Relaxed structures from a DFT study of EtCpH adsorbed on Al/Co-terminated CoAl(110)

They can include metastable forms and reference structures, such as a clean host or a free molecule. Learned potentials proposed many of the starting structures, and made any amorphous part.

A slab (Al32C7Co32H10), relaxed in rev-vdW-DF2 with the first 32 atoms held:
81
Lattice="9.8332 0 0 -3.2777 9.2708 0 0 0 25" pbc="T T F"
Al 0 0 6
Co 2.458 0 6
Al 4.917 0 6
Co 7.375 0 6
Co -0.819 2.318 6
Al 1.639 2.318 6
Co 4.097 2.318 6
Al 6.555 2.318 6
Al -1.639 4.635 6
Co 0.819 4.635 6
Al 3.278 4.635 6
Co 5.736 4.635 6
Co -2.458 6.953 6
Al 0 6.953 6
Co 2.458 6.953 6
Al 4.917 6.953 6
Co 0.819 1.159 8.007
Al 3.278 1.159 8.007
Co 5.736 1.159 8.007
Al 8.194 1.159 8.007
Al 0 3.477 8.007
Co 2.458 3.477 8.007
Al 4.917 3.477 8.007
Co 7.375 3.477 8.007
Co -0.819 5.794 8.007
Al 1.639 5.794 8.007
Co 4.097 5.794 8.007
Al 6.555 5.794 8.007
Al -1.639 8.112 8.007
Co 0.819 8.112 8.007
Al 3.278 8.112 8.007
Co 5.736 8.112 8.007
Co 2.449 0.006 9.98
Al 4.906 0.009 10.003
Co -0.812 2.308 9.988
Al 1.639 2.319 10.015
Co 4.086 2.328 9.987
Al 6.559 2.319 9.995
Al -1.626 4.627 10.011
Co 0.834 4.63 9.994
Co 5.721 4.65 10.011
Co 2.471 6.94 10.005
Al -0.004 6.952 9.996
Co 7.354 6.964 10.014
Co 4.115 9.262 10.007
Al 6.552 9.266 10.05
Al 3.283 4.643 10.057
Al 4.912 6.948 10.067
Co 0.841 1.182 11.946
Co 5.743 1.185 11.91
Co 7.372 3.448 11.925
Co -0.794 5.806 11.923
Co 0.798 8.1 11.911
Co 2.449 3.453 11.975
Al 6.615 5.752 12.044
Al 3.221 8.154 12.023
Al 3.299 1.136 12.111
Al 8.195 1.156 12.108
Al -0.023 3.485 12.121
Al 4.927 3.466 12.064
Al 1.633 5.808 12.088
Al -1.626 8.122 12.076
Co 5.703 8.077 12.123
Co 4.099 5.826 12.165
H 2.496 3.584 14.007
C 5.093 5.905 13.995
C 5.961 7.133 13.954
C 5.108 8.292 14.081
C 3.719 6.299 14.195
H 2.864 8.379 14.25
H 5.496 4.985 14.431
H 6.957 7.099 14.408
C 3.752 7.79 14.569
H 5.506 9.187 14.567
H 1.719 5.823 14.859
C 2.83 3.977 15.001
C 2.758 5.493 15.059
H 3.844 3.59 15.177
H 2.153 3.523 15.74
H 3.737 7.864 15.677
H 2.953 5.8 16.107

A slab (Al32C7Co32H10), relaxed in rev-vdW-DF2 with the first 32 atoms held:
81
Lattice="9.8332 0 0 -3.2777 9.2708 0 0 0 25" pbc="T T F"
Al 0 0 6
Co 2.458 0 6
Al 4.917 0 6
Co 7.375 0 6
Co -0.819 2.318 6
Al 1.639 2.318 6
Co 4.097 2.318 6
Al 6.555 2.318 6
Al -1.639 4.635 6
Co 0.819 4.635 6
Al 3.278 4.635 6
Co 5.736 4.635 6
Co -2.458 6.953 6
Al 0 6.953 6
Co 2.458 6.953 6
Al 4.917 6.953 6
Co 0.819 1.159 8.007
Al 3.278 1.159 8.007
Co 5.736 1.159 8.007
Al 8.194 1.159 8.007
Al 0 3.477 8.007
Co 2.458 3.477 8.007
Al 4.917 3.477 8.007
Co 7.375 3.477 8.007
Co -0.819 5.794 8.007
Al 1.639 5.794 8.007
Co 4.097 5.794 8.007
Al 6.555 5.794 8.007
Al -1.639 8.112 8.007
Co 0.819 8.112 8.007
Al 3.278 8.112 8.007
Co 5.736 8.112 8.007
Co 2.444 0.014 10.007
Al 4.919 0.002 9.995
Co -0.803 2.305 10.014
Co 4.087 2.322 9.99
Al 6.543 2.327 10.013
Co 0.827 4.63 9.983
Al 3.278 4.635 10.004
Co 5.729 4.643 9.99
Al 8.192 4.634 9.995
Al 0.01 6.945 10.007
Co 2.464 6.947 9.983
Co 7.356 6.962 10.009
Co 4.117 9.258 10.014
Al 0.003 0.003 10.064
Al 1.635 2.314 10.059
Al 4.918 6.955 10.054
Co 5.709 1.141 11.923
Co 2.486 3.522 11.948
Co 7.385 3.51 11.924
Co -0.832 5.765 11.912
Co 4.063 5.753 11.947
Co 0.841 8.131 11.913
Al 8.134 1.203 12.041
Al -1.583 8.07 12.029
Al 3.276 1.163 12.094
Al 0.014 3.491 12.078
Al 4.941 3.463 12.144
Al 1.613 5.813 12.141
Al 6.546 5.796 12.109
Al 3.268 8.093 12.078
Co 5.77 8.143 12.121
Co 0.806 1.121 12.155
C -0.212 1.042 13.976
C 5.494 9.071 13.953
C 6.37 7.931 14.087
C 1.167 0.671 14.185
H -1.218 7.885 14.27
H -0.619 1.962 14.412
H 4.499 9.092 14.409
H 2.026 2.609 14.557
H 5.986 7.027 14.569
C -2.118 8.46 14.58
H 3.141 1.274 14.841
C 2.089 1.589 14.975
H -2.115 8.387 15.687
C 1.77 1.638 16.477
H 0.723 1.931 16.649
H 1.938 0.67 16.971
H 2.414 2.378 16.974

A slab (Al32C7Co32H10), relaxed in rev-vdW-DF2 with the first 32 atoms held:
81
Lattice="9.8332 0 0 -3.2777 9.2708 0 0 0 25" pbc="T T F"
Al 0 0 6
Co 2.458 0 6
Al 4.917 0 6
Co 7.375 0 6
Co -0.819 2.318 6
Al 1.639 2.318 6
Co 4.097 2.318 6
Al 6.555 2.318 6
Al -1.639 4.635 6
Co 0.819 4.635 6
Al 3.278 4.635 6
Co 5.736 4.635 6
Co -2.458 6.953 6
Al 0 6.953 6
Co 2.458 6.953 6
Al 4.917 6.953 6
Co 0.819 1.159 8.007
Al 3.278 1.159 8.007
Co 5.736 1.159 8.007
Al 8.194 1.159 8.007
Al 0 3.477 8.007
Co 2.458 3.477 8.007
Al 4.917 3.477 8.007
Co 7.375 3.477 8.007
Co -0.819 5.794 8.007
Al 1.639 5.794 8.007
Co 4.097 5.794 8.007
Al 6.555 5.794 8.007
Al -1.639 8.112 8.007
Co 0.819 8.112 8.007
Al 3.278 8.112 8.007
Co 5.736 8.112 8.007
Al 0 -0.001 9.996
Co 7.357 0.012 10.015
Al 1.628 2.323 10.006
Co 4.115 2.309 10.009
Co 9.006 2.324 9.985
Co 0.812 4.639 9.981
Al 3.278 4.638 9.994
Co 5.743 4.627 9.989
Al 8.193 4.635 10.004
Co -2.449 6.949 9.99
Al 4.93 6.945 10.01
Co 2.439 6.969 10.013
Co -0.804 9.256 10.009
Al 4.918 0.005 10.068
Al 6.553 2.311 10.063
Al 0 6.954 10.051
Co 0.798 1.141 11.915
Co 2.467 3.499 11.911
Co -0.846 5.748 11.945
Co 4.093 5.766 11.917
Co 5.764 8.132 11.922
Al 3.219 1.195 12.034
Co 7.409 3.519 11.952
Al 3.339 8.072 12.038
Al 8.204 1.18 12.082
Al 0.026 3.459 12.145
Al 4.927 3.472 12.089
Al 1.627 5.778 12.07
Al 6.538 5.813 12.145
Al -1.638 8.105 12.11
Co 0.826 8.146 12.117
Co 5.7 1.127 12.177
C 1.787 8.144 13.942
C 5.962 0.082 13.963
C 0.427 8.601 14.094
C 5.166 1.265 14.216
H 2.926 1.423 14.329
H 2.138 7.207 14.387
H 3.683 9.264 14.406
C 3.772 0.763 14.615
H 4.489 4.063 14.575
H -0.302 7.935 14.564
H 6.691 2.736 14.66
C 5.761 2.349 15.111
C 4.829 3.506 15.465
H 3.727 0.723 15.725
H 3.925 3.156 15.987
H 6.059 1.851 16.056
H 5.342 4.225 16.119
